Relaxed structures from a DFT study of gaseous GeCl3(NiPr2); name: trichloro(diisopropylamino)germane

They can include metastable forms and fragments. An ion may have rearranged or come apart. Learned potentials proposed many of the starting structures.

The neutral form of GeCl3(NiPr2) (6 C, 3 Cl, 1 Ge, 14 H and 1 N atoms, singlet), relaxed in ωB97X-D3(BJ):
25
pbc="F F F"
Ge -2.102 0.678 0.41
Cl -3.18 0.598 -1.439
Cl -2.347 2.667 1.125
Cl -3.134 -0.603 1.755
C -0.673 -2.042 -0.556
C 0.164 -1.075 0.284
C 0.367 -1.569 1.718
N -0.359 0.305 0.259
C 0.469 1.336 -0.399
C 1.765 1.572 0.379
C 0.721 1.039 -1.88
H -1.682 -2.175 -0.135
H -0.779 -1.675 -1.588
H -0.199 -3.036 -0.585
H 1.157 -1.02 -0.186
H -0.592 -1.654 2.249
H 1.006 -0.869 2.277
H 0.848 -2.56 1.721
H -0.107 2.274 -0.347
H 2.409 0.678 0.375
H 1.543 1.834 1.424
H 2.339 2.396 -0.075
H -0.229 0.909 -2.42
H 1.274 1.868 -2.348
H 1.322 0.125 -2.015

The cation of GeCl3(NiPr2) (6 C, 3 Cl, 1 Ge, 14 H and 1 N atoms, charge +1, doublet), relaxed in ωB97X-D3(BJ):
25
pbc="F F F"
Ge -2.176 0.733 0.578
Cl -3.005 1.297 -1.258
Cl -1.854 2.339 1.877
Cl -3.26 -0.797 1.492
C -0.598 -2.125 -0.566
C 0.203 -1.099 0.252
C 0.284 -1.437 1.748
N -0.384 0.224 0.08
C 0.402 1.298 -0.535
C 1.622 1.618 0.343
C 0.774 0.92 -1.976
H -1.621 -2.249 -0.186
H -0.638 -1.843 -1.628
H -0.088 -3.096 -0.487
H 1.222 -1.044 -0.153
H -0.71 -1.539 2.204
H 0.858 -0.678 2.297
H 0.803 -2.401 1.851
H -0.247 2.186 -0.565
H 2.334 0.781 0.381
H 1.318 1.885 1.365
H 2.138 2.483 -0.099
H -0.121 0.692 -2.572
H 1.279 1.785 -2.431
H 1.466 0.066 -2.015

The anion of GeCl3(NiPr2) (6 C, 3 Cl, 1 Ge, 14 H and 1 N atoms, charge -1, doublet), relaxed in ωB97X-D3(BJ):
25
pbc="F F F"
Ge -2.276 0.265 0.546
Cl -3.233 1.144 -1.268
Cl -2.146 2.292 1.818
Cl -3.138 -1.966 0.364
C 0.297 -2.223 -0.476
C 0.364 -0.984 0.429
C 0.133 -1.352 1.9
N -0.521 0.091 -0.02
C 0.112 1.27 -0.613
C 1.105 1.977 0.322
C 0.75 0.945 -1.97
H -0.706 -2.672 -0.438
H 0.505 -1.947 -1.521
H 1.038 -2.979 -0.16
H 1.395 -0.596 0.363
H -0.87 -1.786 2.041
H 0.217 -0.457 2.536
H 0.872 -2.099 2.238
H -0.699 1.987 -0.807
H 2.001 1.363 0.517
H 0.616 2.209 1.278
H 1.447 2.923 -0.131
H 0.003 0.491 -2.638
H 1.142 1.861 -2.447
H 1.593 0.24 -1.86

The neutral form of GeCl2(NiPr2) (6 C, 2 Cl, 1 Ge, 14 H and 1 N atoms, doublet), relaxed in ωB97X-D3(BJ):
24
pbc="F F F"
Ge 0.77 2.253 -0.396
Cl 2.73 2.292 -1.338
Cl -0.563 3.189 -1.837
C -1.903 0.985 0.78
C -1.066 0.031 -0.078
C -1.703 -0.228 -1.445
N 0.332 0.48 -0.233
C 1.378 -0.405 0.313
C 1.256 -0.62 1.825
C 1.419 -1.724 -0.463
H -1.434 1.138 1.764
H -2.023 1.964 0.291
H -2.911 0.571 0.937
H -1.025 -0.928 0.46
H -2.717 -0.643 -1.324
H -1.101 -0.945 -2.022
H -1.776 0.702 -2.026
H 2.336 0.104 0.127
H 0.325 -1.145 2.094
H 1.273 0.343 2.357
H 2.096 -1.231 2.192
H 0.497 -2.311 -0.322
H 1.547 -1.533 -1.539
H 2.262 -2.34 -0.115

The cation of GeCl2(NiPr2) (6 C, 2 Cl, 1 Ge, 14 H and 1 N atoms, charge +1, singlet), relaxed in ωB97X-D3(BJ):
24
pbc="F F F"
Ge 0.771 1.957 -0.954
Cl 2.755 2.502 -1.102
Cl -0.541 3.331 -1.75
C -1.891 0.969 0.81
C -1.1 0.021 -0.087
C -1.728 -0.193 -1.461
N 0.326 0.462 -0.21
C 1.403 -0.435 0.326
C 1.256 -0.602 1.836
C 1.423 -1.756 -0.438
H -1.405 1.083 1.79
H -2.004 1.965 0.352
H -2.903 0.571 0.973
H -1.034 -0.953 0.416
H -2.736 -0.618 -1.35
H -1.127 -0.888 -2.065
H -1.835 0.756 -2.012
H 2.355 0.082 0.133
H 0.329 -1.13 2.105
H 1.267 0.372 2.348
H 2.098 -1.199 2.218
H 0.505 -2.341 -0.275
H 1.547 -1.591 -1.519
H 2.268 -2.366 -0.086

The anion of GeCl2(NiPr2) (6 C, 2 Cl, 1 Ge, 14 H and 1 N atoms, charge -1, singlet), relaxed in ωB97X-D3(BJ):
24
pbc="F F F"
Ge -1.115 -0.383 2.194
Cl -2.722 -1.943 1.563
Cl 0.405 -1.993 2.965
C 1.158 1.751 0.95
C 0.058 1.161 0.052
C -1.131 2.127 -0.061
N -0.365 -0.166 0.481
C -0.007 -1.291 -0.371
C 1.508 -1.446 -0.566
C -0.754 -1.258 -1.712
H 2.015 1.063 1.009
H 0.778 1.894 1.975
H 1.511 2.729 0.575
H 0.487 1.069 -0.962
H -0.816 3.119 -0.432
H -1.889 1.715 -0.745
H -1.608 2.264 0.923
H -0.351 -2.19 0.162
H 1.943 -0.588 -1.109
H 2 -1.528 0.415
H 1.737 -2.356 -1.148
H -0.524 -2.151 -2.319
H -0.48 -0.371 -2.31
H -1.839 -1.23 -1.526
